Relaxed structures: P42/mnm CoF2(100) on P63/mmc MoTe2(0001)

4 cells of CoF2(100) on 5 of MoTe2(0001), with [001] along [1-100]; the film is strained by −3.4% and −4.3% in the plane and +5.7% along its normal. The learned potential PET-MAD placed the film on the substrate, for up to three pairs of terminations. DFT then relaxed up to 6 Å on each side of the interface, with the rest of the substrate held and the rest of the film rigid, and the same atoms of each slab alone.

The interface (32 Co, 64 F, 20 Mo and 40 Te atoms), relaxed in r2SCAN+rVV10:
156
Lattice="0 6.1415 0 -8.8645 -3.0708 0 0 0 60.48" pbc="T T F"
Te -7.097 -2.047 6.871
Te -5.324 1.024 6.871
Te -1.778 1.024 6.871
Te -3.551 4.094 6.871
Te -0.005 4.094 6.871
Mo -5.326 -1.023 8.661
Mo -7.099 2.048 8.661
Mo -3.553 2.048 8.661
Mo -0.007 2.048 8.661
Mo -1.78 5.119 8.661
Te -7.098 -2.047 10.454
Te -5.325 1.024 10.454
Te -1.779 1.024 10.454
Te -3.552 4.094 10.454
Te -0.006 4.094 10.454
Te -5.319 -1.024 13.932
Te -7.092 2.047 13.932
Te -3.546 2.047 13.932
Te 0 2.047 13.932
Te -1.773 5.118 13.932
Mo -7.092 -2.047 15.728
Mo -5.319 1.024 15.728
Mo -1.773 1.024 15.728
Mo -3.546 4.094 15.728
Mo 0 4.094 15.728
Te -5.319 -1.024 17.523
Te -7.092 2.047 17.523
Te -3.546 2.047 17.523
Te 0 2.047 17.523
Te -1.773 5.118 17.523
Te -7.092 -2.047 21.052
Te -5.319 1.024 21.052
Te -1.773 1.024 21.052
Te -3.546 4.094 21.052
Te 0 4.094 21.052
Mo -5.319 -1.024 22.847
Mo -7.092 2.047 22.847
Mo -3.546 2.047 22.847
Mo 0 2.047 22.847
Mo -1.773 5.118 22.847
Te -7.092 -2.047 24.643
Te -5.319 1.024 24.643
Te -1.773 1.024 24.643
Te -3.546 4.094 24.643
Te 0 4.094 24.643
Te -5.323 -0.937 28.13
Te -7.097 2.143 28.139
Te -3.547 2.144 28.136
Te -0.004 2.14 28.133
Te -1.777 5.207 28.138
Mo -7.096 -1.942 29.934
Mo -5.32 1.105 29.92
Mo -1.773 1.115 29.927
Mo -3.554 4.198 29.937
Mo -0.006 4.183 29.932
Te -5.328 -0.927 31.742
Te -7.081 2.144 31.699
Te -3.557 2.143 31.699
Te -0.017 2.142 31.729
Te -1.767 5.214 31.728
F -7.587 -2.401 34.489
F -7.597 0.642 34.496
F -3.151 0.653 34.49
F -3.161 3.725 34.494
Co -6.826 -0.878 35.414
Co -6.854 2.193 35.396
Co -2.413 2.192 35.413
Co -2.398 5.26 35.399
F -5.752 0.672 36.233
F -1.32 0.663 36.237
F -5.752 3.723 36.235
F -1.319 3.729 36.237
F -8.001 -0.867 37.047
F -3.576 -0.867 37.035
F -8.009 2.204 37.04
F -3.571 2.203 37.047
Co -4.598 0.669 37.882
Co -0.165 0.67 37.883
Co -4.598 3.74 37.882
Co -0.164 3.739 37.884
F -5.59 -0.865 38.758
F -5.59 2.205 38.76
F -1.157 2.206 38.761
F -1.156 5.277 38.76
F -7.806 -2.399 39.467
F -7.805 0.672 39.466
F -3.374 0.671 39.466
F -3.373 3.743 39.466
Co -6.819 -0.863 40.35
Co -6.819 2.207 40.35
Co -2.387 2.207 40.35
Co -2.387 5.278 40.35
F -5.901 0.673 41.277
F -1.469 0.673 41.277
F -5.901 3.744 41.277
F -1.469 3.744 41.277
F -8.113 -0.859 41.873
F -3.681 -0.859 41.873
F -8.113 2.212 41.873
F -3.681 2.212 41.873
Co -4.601 0.674 42.797
Co -0.169 0.674 42.797
Co -4.601 3.745 42.797
Co -0.169 3.745 42.797
F -5.519 -0.864 43.726
F -5.519 2.207 43.726
F -1.087 2.207 43.726
F -1.087 5.278 43.726
F -7.733 -2.402 44.315
F -7.733 0.669 44.315
F -3.301 0.669 44.315
F -3.301 3.74 44.315
Co -6.819 -0.863 45.246
Co -6.819 2.207 45.246
Co -2.387 2.207 45.246
Co -2.387 5.278 45.246
F -5.901 0.673 46.173
F -1.469 0.673 46.173
F -5.901 3.744 46.173
F -1.469 3.744 46.173
F -8.113 -0.859 46.769
F -3.681 -0.859 46.769
F -8.113 2.212 46.769
F -3.681 2.212 46.769
Co -4.601 0.674 47.693
Co -0.169 0.674 47.693
Co -4.601 3.745 47.693
Co -0.169 3.745 47.693
F -5.58 -0.863 48.571
F -5.58 2.208 48.571
F -1.147 2.208 48.571
F -1.147 5.279 48.571
F -7.792 -2.399 49.279
F -7.792 0.671 49.279
F -3.359 0.671 49.279
F -3.359 3.742 49.279
Co -6.814 -0.863 50.156
Co -6.814 2.208 50.156
Co -2.381 2.208 50.156
Co -2.381 5.278 50.156
F -5.789 0.672 50.992
F -1.357 0.672 50.992
F -5.789 3.743 50.992
F -1.357 3.743 50.992
F -7.96 -0.864 51.801
F -3.528 -0.864 51.801
F -7.96 2.207 51.801
F -3.528 2.207 51.801
Co -4.634 0.671 52.626
Co -0.202 0.671 52.626
Co -4.634 3.741 52.626
Co -0.202 3.742 52.626
F -5.29 -0.864 53.586
F -5.29 2.207 53.586
F -0.858 2.207 53.586
F -0.858 5.277 53.586

The strained slab of P42/mnm CoF2(100) alone (32 Co and 64 F atoms), relaxed in r2SCAN+rVV10:
96
Lattice="0 6.1415 0 -8.8645 -3.0708 0 0 0 33.6" pbc="T T F"
F -7.533 -2.394 7.225
F -7.533 0.677 7.225
F -3.101 0.676 7.225
F -3.101 3.747 7.225
Co -6.861 -0.858 8.188
Co -6.861 2.212 8.188
Co -2.429 2.211 8.188
Co -2.429 5.282 8.188
F -5.766 0.677 9.029
F -1.334 0.676 9.028
F -5.767 3.748 9.029
F -1.334 3.747 9.028
F -8.017 -0.858 9.826
F -3.585 -0.859 9.825
F -8.017 2.212 9.826
F -3.585 2.212 9.825
Co -4.609 0.677 10.667
Co -0.177 0.677 10.666
Co -4.609 3.747 10.667
Co -0.177 3.748 10.666
F -5.596 -0.859 11.546
F -5.596 2.212 11.546
F -1.164 2.213 11.546
F -1.164 5.283 11.546
F -7.814 -2.393 12.245
F -7.814 0.678 12.245
F -3.382 0.678 12.245
F -3.382 3.749 12.245
Co -6.833 -0.857 13.128
Co -6.833 2.214 13.128
Co -2.401 2.214 13.128
Co -2.401 5.284 13.128
F -5.915 0.679 14.055
F -1.482 0.679 14.055
F -5.915 3.75 14.055
F -1.482 3.75 14.055
F -8.127 -0.853 14.651
F -3.695 -0.853 14.651
F -8.127 2.218 14.651
F -3.695 2.218 14.651
Co -4.615 0.68 15.575
Co -0.183 0.68 15.575
Co -4.615 3.751 15.575
Co -0.183 3.751 15.575
F -5.532 -0.858 16.504
F -5.532 2.213 16.504
F -1.1 2.213 16.504
F -1.1 5.284 16.504
F -7.746 -2.396 17.093
F -7.746 0.675 17.093
F -3.314 0.675 17.093
F -3.314 3.746 17.093
Co -6.833 -0.857 18.024
Co -6.833 2.214 18.024
Co -2.401 2.214 18.024
Co -2.401 5.284 18.024
F -5.915 0.679 18.951
F -1.482 0.679 18.951
F -5.915 3.75 18.951
F -1.482 3.75 18.951
F -8.127 -0.853 19.547
F -3.695 -0.853 19.547
F -8.127 2.218 19.547
F -3.695 2.218 19.547
Co -4.615 0.68 20.471
Co -0.183 0.68 20.471
Co -4.615 3.751 20.471
Co -0.183 3.751 20.471
F -5.593 -0.857 21.349
F -5.593 2.214 21.349
F -1.161 2.214 21.349
F -1.161 5.285 21.349
F -7.805 -2.393 22.057
F -7.805 0.678 22.057
F -3.373 0.678 22.057
F -3.373 3.748 22.057
Co -6.827 -0.857 22.934
Co -6.827 2.214 22.934
Co -2.395 2.214 22.934
Co -2.395 5.285 22.934
F -5.803 0.678 23.77
F -1.37 0.678 23.77
F -5.803 3.749 23.77
F -1.37 3.749 23.77
F -7.973 -0.857 24.579
F -3.541 -0.857 24.579
F -7.973 2.213 24.579
F -3.541 2.213 24.579
Co -4.648 0.677 25.404
Co -0.216 0.677 25.404
Co -4.648 3.748 25.404
Co -0.216 3.748 25.404
F -5.304 -0.858 26.364
F -5.304 2.213 26.364
F -0.872 2.213 26.364
F -0.872 5.284 26.364
